Relaxed structures from a DFT study of SiI4 adsorbed on bare Co(0001)

They can include metastable forms and reference structures, such as a clean host or a free molecule. Learned potentials proposed many of the starting structures, and made any amorphous part.

A slab (64 Co, 4 I and 1 Si atoms, net moment 116 μB), relaxed in r2SCAN+rVV10 with the first 32 atoms held:
69
Lattice="9.8533 0 0 -4.9267 8.5332 0 0 0 27" pbc="T T F"
Co 0 1.422 5
Co 2.463 1.422 5
Co 4.927 1.422 5
Co 7.39 1.422 5
Co -1.232 3.555 5
Co 1.232 3.555 5
Co 3.695 3.555 5
Co 6.158 3.555 5
Co -2.463 5.689 5
Co 0 5.689 5
Co 2.463 5.689 5
Co 4.927 5.689 5
Co -3.695 7.822 5
Co -1.232 7.822 5
Co 1.232 7.822 5
Co 3.695 7.822 5
Co 1.232 0.711 7.001
Co 3.695 0.711 7.001
Co 6.158 0.711 7.001
Co 8.622 0.711 7.001
Co 0 2.844 7.001
Co 2.463 2.844 7.001
Co 4.927 2.844 7.001
Co 7.39 2.844 7.001
Co -1.232 4.978 7.001
Co 1.232 4.978 7.001
Co 3.695 4.978 7.001
Co 6.158 4.978 7.001
Co -2.463 7.111 7.001
Co 0 7.111 7.001
Co 2.463 7.111 7.001
Co 4.927 7.111 7.001
Co 2.446 1.459 9.009
Co -1.263 3.583 9.048
Co 4.885 5.684 9.008
Co 1.191 7.835 9.048
Co -0.05 1.424 9.057
Co 4.913 1.434 9.066
Co 7.377 1.429 9.11
Co 1.208 3.569 9.058
Co 3.68 3.563 9.088
Co 6.141 3.561 9.067
Co -2.492 5.718 9.089
Co -0.025 5.703 9.069
Co 2.439 5.702 9.059
Co -3.693 7.82 9.06
Co -1.272 7.831 9.089
Co 3.667 7.864 9.057
Co 3.667 0.721 10.946
Co 1.28 0.772 10.937
Co -0.021 2.85 10.946
Co 6.135 4.996 10.946
Co 4.897 7.038 10.936
Co 2.448 7.126 10.946
Co 6.128 0.703 11.016
Co 2.416 2.841 11.019
Co 4.918 2.848 11.035
Co 7.382 2.874 11.016
Co -1.259 4.976 11.007
Co 1.207 4.991 10.976
Co 3.673 5.019 11.019
Co -0.012 7.134 11.008
Co 8.693 0.669 11.214
Co -2.546 7.159 11.327
Si -4.387 8.219 12.691
I 3.553 3.636 13.243
I 7.181 1.543 13.256
I -0.954 6.238 13.283
I -4.336 8.187 15.136

A slab (64 Co, 4 I and 1 Si atoms, net moment 116.1 μB), relaxed in r2SCAN+rVV10 with the first 32 atoms held:
69
Lattice="9.8533 0 0 -4.9267 8.5332 0 0 0 27" pbc="T T F"
Co 0 1.422 5
Co 2.463 1.422 5
Co 4.927 1.422 5
Co 7.39 1.422 5
Co -1.232 3.555 5
Co 1.232 3.555 5
Co 3.695 3.555 5
Co 6.158 3.555 5
Co -2.463 5.689 5
Co 0 5.689 5
Co 2.463 5.689 5
Co 4.927 5.689 5
Co -3.695 7.822 5
Co -1.232 7.822 5
Co 1.232 7.822 5
Co 3.695 7.822 5
Co 1.232 0.711 7.001
Co 3.695 0.711 7.001
Co 6.158 0.711 7.001
Co 8.622 0.711 7.001
Co 0 2.844 7.001
Co 2.463 2.844 7.001
Co 4.927 2.844 7.001
Co 7.39 2.844 7.001
Co -1.232 4.978 7.001
Co 1.232 4.978 7.001
Co 3.695 4.978 7.001
Co 6.158 4.978 7.001
Co -2.463 7.111 7.001
Co 0 7.111 7.001
Co 2.463 7.111 7.001
Co 4.927 7.111 7.001
Co -0.041 1.418 9.007
Co 6.119 3.568 9.048
Co 2.446 5.727 9.007
Co -1.262 7.849 9.048
Co 4.902 1.436 9.068
Co 7.367 1.435 9.058
Co 2.436 1.452 9.089
Co -1.258 3.597 9.056
Co 1.236 3.553 9.061
Co 3.656 3.565 9.089
Co -2.475 5.695 9.11
Co -0.049 5.69 9.056
Co 4.914 5.7 9.066
Co -3.711 7.827 9.066
Co 1.208 7.836 9.059
Co 3.681 7.83 9.088
Co 1.21 0.729 10.946
Co -0.028 2.77 10.936
Co 7.376 2.859 10.945
Co 1.282 5.039 10.936
Co 3.668 4.987 10.945
Co -0.02 7.116 10.945
Co 3.669 0.71 11.008
Co 6.135 0.725 10.976
Co 8.601 0.753 11.019
Co 4.915 2.868 11.007
Co 6.13 4.969 11.016
Co -2.47 7.14 11.016
Co 2.417 7.108 11.019
Co 4.92 7.115 11.035
Co -1.159 4.936 11.215
Co 2.379 2.893 11.339
Si 0.539 3.956 12.691
I 3.554 7.903 13.243
I 3.977 1.971 13.285
I -2.673 5.81 13.257
I 0.592 3.928 15.137

A slab (64 Co, 4 I and 1 Si atoms, net moment 115.3 μB), relaxed in r2SCAN+rVV10 with the first 32 atoms held:
69
Lattice="9.8533 0 0 -4.9267 8.5332 0 0 0 27" pbc="T T F"
Co 0 1.422 5
Co 2.463 1.422 5
Co 4.927 1.422 5
Co 7.39 1.422 5
Co -1.232 3.555 5
Co 1.232 3.555 5
Co 3.695 3.555 5
Co 6.158 3.555 5
Co -2.463 5.689 5
Co 0 5.689 5
Co 2.463 5.689 5
Co 4.927 5.689 5
Co -3.695 7.822 5
Co -1.232 7.822 5
Co 1.232 7.822 5
Co 3.695 7.822 5
Co 1.232 0.711 7.001
Co 3.695 0.711 7.001
Co 6.158 0.711 7.001
Co 8.622 0.711 7.001
Co 0 2.844 7.001
Co 2.463 2.844 7.001
Co 4.927 2.844 7.001
Co 7.39 2.844 7.001
Co -1.232 4.978 7.001
Co 1.232 4.978 7.001
Co 3.695 4.978 7.001
Co 6.158 4.978 7.001
Co -2.463 7.111 7.001
Co 0 7.111 7.001
Co 2.463 7.111 7.001
Co 4.927 7.111 7.001
Co -0.051 1.435 9.028
Co 1.199 3.568 9.043
Co 3.655 3.584 9.049
Co 6.113 3.587 9.045
Co -0.043 5.711 9.046
Co 2.419 5.72 9.032
Co 2.459 1.442 9.069
Co 4.894 1.443 9.091
Co 7.358 1.444 9.068
Co -1.272 3.584 9.052
Co -2.491 5.718 9.102
Co 4.89 5.72 9.063
Co -3.723 7.819 9.083
Co 3.661 7.843 9.094
Co -1.285 7.857 9.102
Co 1.193 7.851 9.052
Co 1.166 0.768 10.932
Co 1.202 4.98 10.94
Co 3.651 4.992 10.944
Co 6.157 0.728 11.001
Co 8.596 0.735 11.044
Co -0.028 2.84 10.952
Co 2.41 2.868 10.995
Co 4.886 2.911 10.989
Co 7.365 2.867 10.958
Co -1.215 4.968 11.013
Co 6.104 4.991 10.995
Co -0.026 7.119 10.954
Co 2.384 7.094 10.993
Co 4.897 7.116 11.063
Co 3.685 0.735 11.167
Co -2.491 7.14 11.183
Si 2.153 0.257 12.761
I -2.459 5.324 13.248
I 5.182 1.694 13.25
I 3.461 7.648 13.254
I 1.882 0.455 15.188

A slab (64 Co, 4 I and 1 Si atoms, net moment 102.9 μB), relaxed in rev-vdW-DF2 with the first 32 atoms held:
69
Lattice="9.8918 0 0 -4.9459 8.5665 0 0 0 27.1053" pbc="T T F"
Co 0 1.428 5.019
Co 2.473 1.428 5.019
Co 4.946 1.428 5.019
Co 7.419 1.428 5.019
Co -1.237 3.569 5.019
Co 1.237 3.569 5.019
Co 3.709 3.569 5.019
Co 6.182 3.569 5.019
Co -2.473 5.711 5.019
Co 0 5.711 5.019
Co 2.473 5.711 5.019
Co 4.946 5.711 5.019
Co -3.709 7.853 5.019
Co -1.237 7.853 5.019
Co 1.237 7.853 5.019
Co 3.709 7.853 5.019
Co 1.237 0.714 7.028
Co 3.709 0.714 7.028
Co 6.182 0.714 7.028
Co 8.656 0.714 7.028
Co 0 2.855 7.028
Co 2.473 2.855 7.028
Co 4.946 2.855 7.028
Co 7.419 2.855 7.028
Co -1.237 4.997 7.028
Co 1.237 4.997 7.028
Co 3.709 4.997 7.028
Co 6.182 4.997 7.028
Co -2.473 7.139 7.028
Co 0 7.139 7.028
Co 2.473 7.139 7.028
Co 4.946 7.139 7.028
Co -0.016 1.437 9.038
Co 2.461 5.718 9.049
Co 2.488 1.429 9.074
Co 4.952 1.429 9.07
Co 7.421 1.425 9.069
Co -1.233 3.569 9.069
Co 1.237 3.567 9.069
Co 3.708 3.57 9.053
Co 6.176 3.574 9.053
Co -2.471 5.706 9.07
Co -0.002 5.708 9.057
Co 4.945 5.713 9.054
Co -3.703 7.839 9.074
Co -1.252 7.862 9.088
Co 1.238 7.856 9.057
Co 3.711 7.853 9.069
Co 1.222 0.723 10.97
Co 6.191 0.707 11.015
Co 8.669 0.721 11.029
Co 0.001 2.84 11.029
Co 2.47 2.86 11.028
Co 4.937 2.88 10.998
Co 7.426 2.852 10.982
Co -1.226 4.994 11.015
Co 1.234 5.018 11.009
Co 3.708 4.998 10.965
Co 6.157 4.993 10.998
Co 0.006 7.135 10.978
Co 2.453 7.131 11.009
Co 4.941 7.139 11.028
Co 3.719 0.709 11.095
Co -2.464 7.133 11.095
Si 2.264 0.12 12.847
I 1.243 3.676 13.245
I 3.62 7.794 13.245
I 5.144 1.627 13.255
I -2.546 5.44 13.255

A slab (64 Co, 4 I and 1 Si atoms, net moment 105 μB), relaxed in vdW-DF2 with the first 32 atoms held:
69
Lattice="10.2031 0 0 -5.1016 8.8362 0 0 0 27.9585" pbc="T T F"
Co 0 1.472 5.178
Co 2.55 1.472 5.178
Co 5.102 1.472 5.178
Co 7.652 1.472 5.178
Co -1.276 3.681 5.178
Co 1.276 3.681 5.178
Co 3.826 3.681 5.178
Co 6.377 3.681 5.178
Co -2.55 5.891 5.178
Co 0 5.891 5.178
Co 2.55 5.891 5.178
Co 5.102 5.891 5.178
Co -3.826 8.1 5.178
Co -1.276 8.1 5.178
Co 1.276 8.1 5.178
Co 3.826 8.1 5.178
Co 1.276 0.736 7.249
Co 3.826 0.736 7.249
Co 6.377 0.736 7.249
Co 8.928 0.736 7.249
Co 0 2.945 7.249
Co 2.55 2.945 7.249
Co 5.102 2.945 7.249
Co 7.652 2.945 7.249
Co -1.276 5.155 7.249
Co 1.276 5.155 7.249
Co 3.826 5.155 7.249
Co 6.377 5.155 7.249
Co -2.55 7.363 7.249
Co 0 7.363 7.249
Co 2.55 7.363 7.249
Co 5.102 7.363 7.249
Co -0.014 1.48 9.328
Co 3.83 3.676 9.34
Co 6.369 3.686 9.343
Co 0.001 5.882 9.344
Co 2.539 5.897 9.337
Co 5.109 5.89 9.341
Co 1.284 8.103 9.344
Co 2.571 1.474 9.369
Co 5.113 1.472 9.36
Co 7.659 1.463 9.359
Co -1.264 3.681 9.359
Co 1.281 3.68 9.357
Co -2.545 5.881 9.36
Co -3.817 8.081 9.369
Co -1.292 8.109 9.371
Co 3.831 8.096 9.358
Co 1.273 0.738 11.328
Co 7.669 2.936 11.308
Co 3.833 5.15 11.29
Co 0.008 7.358 11.302
Co 6.38 0.731 11.361
Co 8.952 0.74 11.375
Co 0.008 2.922 11.375
Co 2.549 2.956 11.368
Co 5.094 2.963 11.351
Co -1.27 5.154 11.361
Co 1.272 5.178 11.36
Co 6.357 5.152 11.351
Co 2.529 7.354 11.36
Co 5.092 7.359 11.368
Co 3.833 0.722 11.455
Co -2.535 7.364 11.455
Si 2.356 0.112 13.227
I 1.33 3.836 13.743
I 3.72 7.975 13.743
I 5.409 1.734 13.771
I -2.624 5.494 13.771

The free adsorbate (4 I and 1 Si atoms), relaxed in rev-vdW-DF2:
5
pbc="F F F"
Si 0 0 0
I -1.628 -1.088 -1.478
I 2.206 0.001 -1.073
I -0.701 2.311 0.428
I 0.123 -1.224 2.123

The free adsorbate (4 I and 1 Si atoms), relaxed in vdW-DF2:
5
pbc="F F F"
Si -0.001 -0.002 0.001
I -1.664 -1.114 -1.51
I 2.252 0.006 -1.095
I -0.711 2.361 0.435
I 0.123 -1.252 2.17
